Relaxed surfaces of HfZr4C5 (I4/mmm)

Miller indices refer to the conventional cell with roughly a = 3.3 Å, c = 23.5 Å. A slab's termination, or an adsorbate's site, needn't be the most stable one. Unless it was free, the lattice is the bulk crystal's, which may come from another functional.

A (001) slab (5 C, 1 Hf and 4 Zr atoms), relaxed in r2SCAN with the first 2 atoms held:
10
Lattice="3.3213 0 0 0 3.3213 0 0 0 24.3885" pbc="T T F"
Zr 0 0 12.219
C 1.661 1.661 12.227
C 1.661 1.661 7.527
Zr 0 0 7.587
C 0 0 9.841
Zr 1.661 1.661 9.878
Hf 1.661 1.661 14.537
C 0 0 14.571
Zr 0 0 16.807
C 1.661 1.661 16.853

A (001) slab (5 C, 1 Hf and 4 Zr atoms), relaxed in r2SCAN:
10
Lattice="3.3213 0 0 0 3.3213 0 0 0 24.3899" pbc="T T F"
C 0 0 7.526
Zr 1.661 1.661 7.59
C 1.661 1.661 9.85
Zr 0 0 9.875
C 0 0 12.195
Hf 1.661 1.661 12.195
Zr 0 0 14.515
C 1.661 1.661 14.54
Zr 1.661 1.661 16.8
C 0 0 16.864

A (110) slab (25 C, 5 Hf and 20 Zr atoms), relaxed in r2SCAN:
50
Lattice="4.697 0 0 -2.3485 11.7468 0 0 0 24.394" pbc="T T F"
C 0 2.321 7.519
C 2.348 4.693 7.512
C 0 7.053 7.512
C 2.348 9.426 7.519
Hf 0 0 7.633
C 2.348 0 7.551
Zr 2.348 2.328 7.577
Zr 0 4.691 7.571
Zr 2.348 7.055 7.571
Zr 0 9.419 7.577
C 0 0 9.849
C 2.348 2.332 9.831
C 0 4.695 9.822
C 2.348 7.052 9.822
C 0 9.415 9.831
Hf 2.348 0 9.879
Zr 0 2.344 9.867
Zr 2.348 4.693 9.855
Zr 0 7.054 9.855
Zr 2.348 9.403 9.867
Hf 0 0 12.197
C 2.348 0 12.197
C 0 2.332 12.197
Zr 2.348 2.342 12.197
Zr 0 4.698 12.197
C 2.348 4.698 12.197
C 0 7.049 12.197
Zr 2.348 7.049 12.197
Zr 0 9.405 12.197
C 2.348 9.415 12.197
C 0 0 14.545
Hf 2.348 0 14.515
Zr 0 2.344 14.527
Zr 2.348 4.693 14.539
Zr 0 7.054 14.539
Zr 2.348 9.403 14.527
C 2.348 2.332 14.563
C 0 4.695 14.572
C 2.348 7.052 14.572
C 0 9.415 14.563
Hf 0 0 16.761
C 2.348 0 16.843
Zr 2.348 2.328 16.817
Zr 0 4.691 16.823
Zr 2.348 7.055 16.823
Zr 0 9.419 16.817
C 0 2.321 16.875
C 2.348 4.693 16.882
C 0 7.053 16.882
C 2.348 9.426 16.875

A (112) slab (25 C, 5 Hf and 20 Zr atoms), relaxed in r2SCAN:
50
Lattice="4.697 0 0 0 11.9793 0 0 0 26.0525" pbc="T T F"
C 0 7.182 7.524
Zr 2.348 7.179 7.523
C 2.348 9.285 7.994
Zr 0 9.316 8.065
C 0 11.548 8.493
Hf 2.348 11.531 8.576
C 2.348 1.808 8.929
Zr 0 1.807 8.995
C 0 4.046 9.377
Zr 2.348 4.05 9.418
C 2.348 6.43 9.619
Zr 0 6.422 9.666
C 0 8.789 10.252
Zr 2.348 8.776 10.294
C 2.348 11.062 10.743
Hf 0 11.064 10.787
C 0 1.361 11.195
Zr 2.348 1.368 11.236
C 2.348 3.699 11.633
Zr 0 3.687 11.667
C 0 5.993 12.081
Zr 2.348 5.987 12.077
Zr 0 8.278 12.527
C 2.348 8.3 12.536
C 0 10.598 13.026
Hf 2.348 10.598 13.026
Zr 0 0.939 13.526
C 2.348 0.917 13.516
C 0 3.224 13.972
Zr 2.348 3.229 13.976
Zr 0 5.53 14.386
C 2.348 5.518 14.419
Zr 2.348 7.849 14.816
C 0 7.856 14.857
Hf 0 10.132 15.265
C 2.348 10.134 15.31
C 0 0.428 15.8
Zr 2.348 0.44 15.758
Zr 0 2.795 16.386
C 2.348 2.786 16.433
Zr 2.348 5.166 16.635
C 0 5.171 16.675
Zr 0 7.41 17.058
C 2.348 7.409 17.123
Hf 2.348 9.665 17.477
C 0 9.648 17.559
Zr 0 11.88 17.987
C 2.348 11.911 18.059
C 0 2.035 18.529
Zr 2.348 2.038 18.53
